Relaxed point defects in ZrSi2O6 (C2/c)

Each is one defect in a periodic cell, named by the atoms that it adds and removes. Nearby atoms may have rearranged, and its site needn't be the most stable one. Unless it was free, the lattice is the bulk crystal's, which may come from another functional.

One interstitial Ni atom (NiO48Si16Zr8, charge +2, atomic moments summing to 1.9 μB), loosely relaxed in r2SCAN:
73
Lattice="-9.9006 0 0.0098 -1.7624 9.2017 5.076 1.7624 9.2017 -5.076" pbc="T T T"
O -4.776 9.201 -4.802
O -7.243 8.377 -4.255
Si -1.583 8.378 -3.864
Zr 1.323 10.354 -3.811
Ni -8.497 6.84 -3.674
Si -5.639 8.397 -3.701
O -5.122 6.888 -3.587
O -0.168 11.583 -3.557
O 0.021 8.395 -3.316
O -2.436 9.138 -2.72
O -0.603 4.654 -2.405
O -0.579 13.926 -2.365
O -5.621 9.134 -2.275
O -3.093 5.16 -1.839
O -8.097 9.804 -1.818
O -3.062 14.434 -1.788
O -8.045 6.912 -1.646
O -3.024 11.435 -1.527
Si -7.425 5.412 -1.365
Si -7.426 14.504 -1.389
Zr -4.508 3.507 -1.256
Si -1.556 5.322 -1.257
Si -2.508 9.932 -1.317
Zr -4.518 12.711 -1.327
Si -6.55 9.945 -1.215
Si -1.531 14.462 -1.168
O -1.05 6.851 -1.064
Zr 0.341 8.227 -1.134
O -6.033 11.467 -1.145
O -6.036 2.263 -1.02
O -5.908 5.262 -0.776
O -5.901 14.384 -0.769
O -0.97 9.847 -0.676
O -0.907 15.908 -0.635
O -8.369 4.618 -0.32
O -8.371 13.725 -0.316
O -3.444 9.194 -0.221
O -1.47 4.573 0.17
O -1.497 13.567 0.181
O -6.504 9.29 0.256
O -3.972 4.036 0.721
O -4.025 13.147 0.7
O -8.956 8.63 0.794
O -8.824 2.352 0.98
Si -8.304 3.883 1.134
O -3.872 6.945 1.088
O -3.859 16.07 1.055
Si -3.404 8.474 1.218
O -8.963 11.648 1.212
Si -8.335 13.123 1.174
Zr -5.386 14.822 1.243
Si -2.428 3.916 1.303
Zr -5.378 5.696 1.27
Zr -0.486 10.324 1.349
Si -2.51 12.975 1.316
O -6.883 6.977 1.429
Si -7.393 8.503 1.362
O -2.075 11.449 1.589
O -6.773 4.019 1.749
O -1.854 8.562 1.822
O -6.828 13.197 1.822
O -9.261 14.132 2.123
O -9.25 4.622 2.226
O -4.324 9.194 2.34
O -7.359 9.193 2.818
O -9.851 9.777 3.333
O -9.722 6.827 3.576
Zr -11.177 8.111 3.749
O -4.77 11.436 3.653
Si -4.257 9.915 3.782
Si -8.295 9.94 3.914
O -2.71 9.744 4.38
O -5.178 9.153 4.883

One interstitial Ni atom (NiO48Si16Zr8, charge +4, atomic moments summing to 1.8 μB), loosely relaxed in r2SCAN:
73
Lattice="-9.9006 0 0.0098 -1.7624 9.2017 5.076 1.7624 9.2017 -5.076" pbc="T T T"
O -4.728 9.283 -4.833
O -7.143 8.312 -4.381
Si -5.574 8.443 -3.77
Si -1.625 8.485 -3.844
Zr 1.274 10.241 -3.698
O -0.2 11.485 -3.6
O -0.088 8.56 -3.232
O -2.591 9.225 -2.78
O -0.599 4.636 -2.369
O -5.567 8.96 -2.272
O -0.447 13.738 -2.307
O -3.089 5.182 -1.853
O -8.017 9.676 -1.754
O -2.881 14.506 -1.759
O -2.919 11.53 -1.54
Si -2.507 9.979 -1.363
Si -7.401 5.325 -1.256
Zr -4.545 12.568 -1.278
Zr -4.459 3.56 -1.21
Si -1.548 5.307 -1.235
O -8.011 6.804 -1.237
Zr 0.383 8.073 -1.217
Si -1.35 14.402 -1.154
O -6.023 2.342 -1.075
Si -6.482 9.7 -1.133
O -1.123 6.845 -1.034
O -5.906 11.205 -0.948
O -5.769 14.497 -0.892
O -0.975 9.815 -0.749
O -0.469 15.789 -0.744
O -5.87 5.24 -0.637
O -8.275 4.289 -0.382
O -3.521 9.32 -0.275
O -8.31 13.95 -0.132
O -1.459 4.528 0.177
O -1.378 13.607 0.242
O -6.474 8.847 0.27
Ni -8.699 15.622 0.296
O -3.956 13.201 0.675
O -3.936 4.082 0.802
O -9.032 8.614 0.82
O -8.841 11.634 1.041
Si -8.269 3.78 1.144
O -4.053 7.081 1.076
O -3.956 16.178 1.071
O -8.851 2.28 1.22
Si -3.506 8.596 1.152
Zr -0.449 10.373 1.161
Zr -5.27 14.779 1.209
O -7.054 16.007 1.228
Si -2.364 3.843 1.322
Si -2.432 13.014 1.331
Si -8.245 13.072 1.316
Zr -5.278 5.608 1.364
Si -7.521 8.422 1.429
O -2.029 11.468 1.539
O -1.921 8.623 1.71
O -6.739 3.949 1.824
O -6.703 13.17 1.803
O -7.309 6.811 1.934
O -9.105 4.847 2.074
O -9.135 14.073 2.24
O -4.335 9.337 2.32
O -7.349 9.271 2.78
Si -8.421 5.992 2.977
O -9.835 9.873 3.254
O -9.539 7.029 3.584
Zr -1.322 8.362 3.582
O -4.716 11.517 3.736
Si -4.26 9.979 3.794
Si -8.28 10.026 3.871
O -2.694 9.733 4.37
O -5.183 9.181 4.856

One interstitial Ni atom (NiO48Si16Zr8), loosely relaxed in r2SCAN:
73
Lattice="-9.9006 0 0.0098 -1.7624 9.2017 5.076 1.7624 9.2017 -5.076" pbc="T T T"
O -4.565 9.232 -4.855
O -7.041 8.748 -4.358
Si -1.701 8.575 -3.904
Zr -8.544 10.272 -3.843
Si -5.535 8.542 -3.749
O -0.198 11.49 -3.696
O -5.116 6.995 -3.582
O -0.15 8.645 -3.228
O -2.589 9.291 -2.757
O -0.62 4.591 -2.355
O -0.597 13.675 -2.359
O -5.503 9.266 -2.306
O -3.099 5.231 -1.833
O -8.042 9.775 -1.834
O -3.081 14.332 -1.817
O -7.917 6.893 -1.399
O -3.044 11.453 -1.384
Zr -4.514 3.55 -1.305
Si -7.44 5.363 -1.298
Si -2.512 9.936 -1.28
Zr -4.548 12.725 -1.254
Si -7.456 14.573 -1.307
Si -1.554 5.328 -1.249
Zr -9.446 8.135 -1.228
Si -6.512 9.944 -1.229
Si -1.537 14.357 -1.249
O -5.996 2.274 -1.096
O -1.031 6.842 -1.087
O -6.062 11.482 -1.051
O -0.961 15.86 -1.056
O -5.899 5.207 -0.72
O -0.965 9.802 -0.706
O -5.917 14.409 -0.719
O -8.385 4.605 -0.219
O -3.432 9.135 -0.211
O -8.411 13.817 -0.23
O -1.499 4.587 0.183
O -6.443 9.206 0.205
O -1.493 13.638 0.192
Ni -1.253 16.649 0.583
O -3.987 3.99 0.692
O -8.924 8.62 0.749
O -4.006 13.219 0.731
O -3.985 16.259 1.02
O -8.854 2.388 1.103
O -3.872 6.921 1.126
O -8.896 11.594 1.097
Si -2.442 3.812 1.249
Si -8.344 3.905 1.235
Si -3.369 8.448 1.248
Si -8.365 13.111 1.221
Zr -5.381 5.662 1.279
Si -7.374 8.473 1.313
Zr -10.347 10.27 1.31
Si -2.479 12.997 1.32
Zr -5.405 14.907 1.263
O -6.864 6.952 1.475
O -2.014 11.469 1.516
O -6.8 4.016 1.825
O -1.832 8.582 1.835
O -6.819 13.247 1.797
O -9.277 4.674 2.315
O -4.316 9.201 2.332
O -9.283 13.88 2.318
O -7.295 9.213 2.744
O -9.779 9.799 3.285
O -4.743 11.542 3.493
O -9.683 6.902 3.653
Si -4.233 10.032 3.717
Si -8.232 9.941 3.848
Zr -11.204 8.156 3.863
O -2.683 9.939 4.266
O -5.213 9.385 4.854

One interstitial Ni atom (NiO48Si16Zr8, charge -2, atomic moments summing to 1.5 μB), loosely relaxed in r2SCAN:
73
Lattice="-9.9006 0 0.0098 -1.7624 9.2017 5.076 1.7624 9.2017 -5.076" pbc="T T T"
O -4.592 9.217 -4.816
O -6.938 8.421 -4.231
Si -1.729 8.476 -3.92
Zr -8.489 10.157 -3.925
Si -5.412 8.444 -3.636
O -0.146 11.524 -3.647
Ni -8.506 7.557 -3.503
O -4.89 6.964 -3.423
O -0.195 8.623 -3.317
O -2.619 9.183 -2.762
O -0.554 4.605 -2.284
O -5.513 9.294 -2.261
O -0.657 13.785 -2.328
O -3.084 5.149 -1.811
O -8.066 9.835 -1.763
O -3.124 14.391 -1.774
O -7.956 6.799 -1.62
O -3.061 11.438 -1.442
Si -7.572 14.543 -1.375
Zr -4.516 3.565 -1.297
Si -7.455 5.288 -1.337
Zr 0.41 8.171 -1.312
Si -2.55 9.939 -1.316
Si -1.561 5.329 -1.221
Si -6.538 9.986 -1.196
Zr -4.591 12.816 -1.151
Si -1.574 14.515 -1.204
O -6.001 2.25 -1.082
O -1.071 6.856 -1.088
O -6.083 11.51 -0.979
O -1.131 16.041 -0.998
O -6.029 14.49 -0.831
O -5.92 5.195 -0.735
O -0.998 9.788 -0.726
O -8.399 4.625 -0.204
O -3.452 9.132 -0.226
O -8.442 13.749 -0.233
O -1.507 4.621 0.228
O -6.456 9.21 0.228
O -1.474 13.76 0.229
O -3.978 3.975 0.71
O -8.92 8.543 0.732
O -3.892 13.058 0.85
O -8.756 2.303 0.995
O -3.865 16.136 0.956
O -3.885 6.892 1.087
O -8.814 11.464 1.06
Zr -5.284 14.736 1.143
Si -8.332 3.833 1.219
Si -3.388 8.421 1.222
Si -8.327 12.993 1.187
Si -2.424 3.819 1.311
Zr -5.391 5.613 1.293
Si -7.381 8.451 1.317
Zr -10.324 10.173 1.298
Si -2.357 13.021 1.377
O -6.85 6.939 1.455
O -1.811 11.526 1.563
O -6.798 4.015 1.796
O -1.867 8.603 1.813
O -6.789 13.169 1.761
O -9.336 4.53 2.292
O -4.4 9.147 2.274
O -9.26 13.699 2.327
O -7.348 9.168 2.766
O -9.803 9.781 3.322
O -4.871 11.451 3.475
O -9.886 6.823 3.55
Si -4.359 9.946 3.68
Si -8.258 9.922 3.887
Zr -1.421 8.233 3.953
O -2.832 9.905 4.215
O -5.294 9.243 4.812

One interstitial Ni atom (NiO48Si16Zr8, charge -1, atomic moments summing to 0.8 μB), loosely relaxed in r2SCAN:
73
Lattice="-9.9006 0 0.0098 -1.7624 9.2017 5.076 1.7624 9.2017 -5.076" pbc="T T T"
O -4.505 9.237 -4.827
O -6.938 8.698 -4.282
Si -1.698 8.598 -3.93
Zr -8.522 10.148 -3.949
Si -5.451 8.549 -3.691
O -0.213 11.453 -3.718
O -5.036 7.006 -3.498
O -0.171 8.64 -3.206
O -2.591 9.29 -2.765
O -0.621 4.592 -2.365
O -0.604 13.669 -2.373
O -5.449 9.295 -2.256
O -3.089 5.235 -1.837
O -8.038 9.748 -1.813
O -3.083 14.323 -1.819
O -7.931 6.885 -1.387
O -3.061 11.446 -1.39
Zr -4.531 3.57 -1.307
Si -7.456 5.358 -1.289
Si -2.513 9.934 -1.285
Zr -4.565 12.718 -1.259
Si -1.53 14.362 -1.26
Si -7.477 14.594 -1.313
Si -1.546 5.326 -1.244
Zr -9.442 8.158 -1.231
Si -6.522 9.945 -1.22
O -5.993 2.279 -1.078
O -1.02 6.836 -1.077
O -6.077 11.487 -1.027
O -0.98 15.866 -1.05
O -5.912 5.214 -0.712
O -0.971 9.806 -0.699
O -5.927 14.408 -0.719
O -8.392 4.595 -0.209
O -3.43 9.124 -0.222
O -8.418 13.81 -0.23
O -1.503 4.565 0.175
O -6.447 9.211 0.222
O -1.488 13.635 0.181
Ni -1.322 16.646 0.59
O -3.985 3.989 0.685
O -3.998 13.219 0.72
O -8.923 8.618 0.768
O -3.994 16.283 0.973
O -8.826 2.345 1.072
O -3.872 6.915 1.116
O -8.905 11.588 1.113
Si -2.434 3.764 1.246
Si -8.358 3.862 1.236
Si -3.36 8.444 1.243
Si -8.374 13.106 1.219
Zr -5.375 5.659 1.284
Si -7.373 8.474 1.33
Zr -10.358 10.245 1.338
Si -2.471 12.997 1.309
Zr -5.381 14.904 1.252
O -6.855 6.955 1.491
O -2.009 11.473 1.499
O -6.804 4.006 1.824
O -1.83 8.593 1.814
O -6.828 13.262 1.794
O -9.273 4.645 2.325
O -4.35 9.187 2.3
O -9.286 13.875 2.325
O -7.302 9.214 2.762
O -9.774 9.824 3.324
O -4.811 11.557 3.397
O -9.701 6.908 3.664
Si -4.253 10.071 3.656
Si -8.226 9.944 3.878
Zr -11.263 8.241 3.958
O -2.699 10.078 4.117
O -5.197 9.429 4.837

One interstitial Ni atom (NiO48Si16Zr8, charge +1, atomic moments summing to 1 μB), loosely relaxed in r2SCAN:
73
Lattice="-9.9006 0 0.0098 -1.7624 9.2017 5.076 1.7624 9.2017 -5.076" pbc="T T T"
O -4.626 9.22 -4.842
O -7.115 8.685 -4.332
Si -1.639 8.449 -3.88
Ni 1.155 6.869 -3.751
Zr -8.559 10.365 -3.802
Si -5.574 8.503 -3.74
O -5.124 6.961 -3.596
O -0.172 11.597 -3.546
O -0.054 8.532 -3.329
O -2.526 9.178 -2.742
O -0.628 4.545 -2.338
O -5.532 9.224 -2.298
O -0.612 13.922 -2.34
O -3.103 5.188 -1.825
O -8.031 6.812 -1.792
O -8.052 9.779 -1.84
O -3.1 14.416 -1.78
O -3.036 11.426 -1.463
Si -7.445 5.331 -1.385
Zr -4.501 3.522 -1.265
Zr 0.4 8.149 -1.254
Si -2.508 9.914 -1.305
Zr -4.521 12.718 -1.28
Si -7.461 14.51 -1.304
Si -1.56 5.307 -1.245
Si -6.517 9.952 -1.23
Si -1.571 14.484 -1.161
O -6.01 2.259 -1.089
O -1.042 6.832 -1.106
O -6.052 11.487 -1.094
O -5.918 5.237 -0.769
O -0.957 9.782 -0.721
O -5.92 14.388 -0.722
O -1.014 15.962 -0.694
O -8.399 4.714 -0.229
O -3.418 9.157 -0.199
O -8.391 13.71 -0.239
O -1.496 4.61 0.208
O -6.464 9.232 0.211
O -1.506 13.614 0.2
O -3.986 4.022 0.732
O -8.932 8.563 0.719
O -4.013 13.161 0.727
O -8.85 2.424 1.014
O -3.892 16.128 1.039
O -3.88 6.933 1.125
O -8.832 11.472 1.089
Si -8.336 3.944 1.196
Si -8.314 12.991 1.205
Si -2.443 3.917 1.326
Zr -5.387 5.674 1.268
Si -7.384 8.474 1.31
Si -3.378 8.455 1.25
Zr -10.351 10.236 1.309
Si -2.488 12.962 1.326
Zr -5.403 14.867 1.266
O -6.88 6.951 1.422
O -2 11.438 1.518
O -6.797 4.034 1.798
O -6.789 13.178 1.808
O -1.841 8.547 1.865
O -9.281 4.662 2.298
O -4.315 9.208 2.338
O -9.282 13.752 2.274
O -7.331 9.182 2.755
O -9.805 9.756 3.296
O -4.75 11.471 3.623
O -9.752 6.831 3.686
Si -4.261 9.946 3.77
Zr -11.2 8.129 3.863
Si -8.253 9.928 3.861
O -2.727 9.785 4.381
O -5.218 9.209 4.856

One interstitial Ni atom (NiO48Si16Zr8, charge +3, atomic moments summing to 2.8 μB), loosely relaxed in r2SCAN:
73
Lattice="-9.9006 0 0.0098 -1.7624 9.2017 5.076 1.7624 9.2017 -5.076" pbc="T T T"
O -4.767 9.205 -4.789
O -7.237 8.384 -4.255
Si -1.581 8.373 -3.857
Zr -8.577 10.349 -3.798
Ni -8.512 6.83 -3.677
Si -5.645 8.395 -3.7
O -5.115 6.89 -3.584
O -0.174 11.576 -3.555
O 0.013 8.394 -3.311
O -2.452 9.127 -2.72
O -0.598 4.669 -2.42
O -0.574 13.936 -2.378
O -5.617 9.127 -2.265
O -3.089 5.153 -1.843
O -8.098 9.805 -1.809
O -3.053 14.436 -1.797
O -8.044 6.911 -1.647
O -3.031 11.432 -1.544
Si -7.432 5.412 -1.363
Si -7.431 14.501 -1.39
Zr -4.504 3.521 -1.263
Si -1.549 5.32 -1.262
Si -2.509 9.934 -1.324
Zr -4.516 12.726 -1.328
Si -6.556 9.942 -1.215
Si -1.519 14.46 -1.173
O -1.064 6.852 -1.058
Zr 0.336 8.217 -1.135
O -6.026 11.461 -1.147
O -6.025 2.259 -1.021
O -5.91 5.259 -0.773
O -5.902 14.377 -0.771
O -0.976 9.844 -0.678
O -0.899 15.897 -0.621
O -8.375 4.622 -0.317
O -8.372 13.727 -0.312
O -3.456 9.213 -0.219
O -1.463 4.559 0.158
O -1.499 13.547 0.163
O -6.496 9.3 0.27
O -3.966 4.043 0.715
O -4.026 13.148 0.691
O -8.954 8.636 0.799
O -8.82 2.347 0.982
O -3.862 16.071 1.044
Si -8.315 3.882 1.132
O -3.884 6.963 1.079
Si -3.399 8.487 1.218
O -8.953 11.645 1.215
Si -8.337 13.127 1.178
Zr -5.383 14.816 1.239
Si -2.415 3.911 1.298
Zr -5.374 5.68 1.266
Zr -0.489 10.332 1.349
Si -2.509 12.978 1.309
O -6.873 6.99 1.428
Si -7.4 8.512 1.37
O -2.087 11.452 1.595
O -6.777 4.025 1.748
O -1.856 8.569 1.823
O -6.826 13.201 1.823
O -9.267 14.133 2.124
O -9.256 4.617 2.228
O -4.334 9.195 2.341
O -7.347 9.19 2.834
O -9.846 9.769 3.338
O -9.709 6.831 3.577
O -4.774 11.428 3.657
Zr -11.172 8.107 3.754
Si -4.252 9.911 3.79
Si -8.294 9.939 3.925
O -2.71 9.74 4.381
O -5.186 9.155 4.887
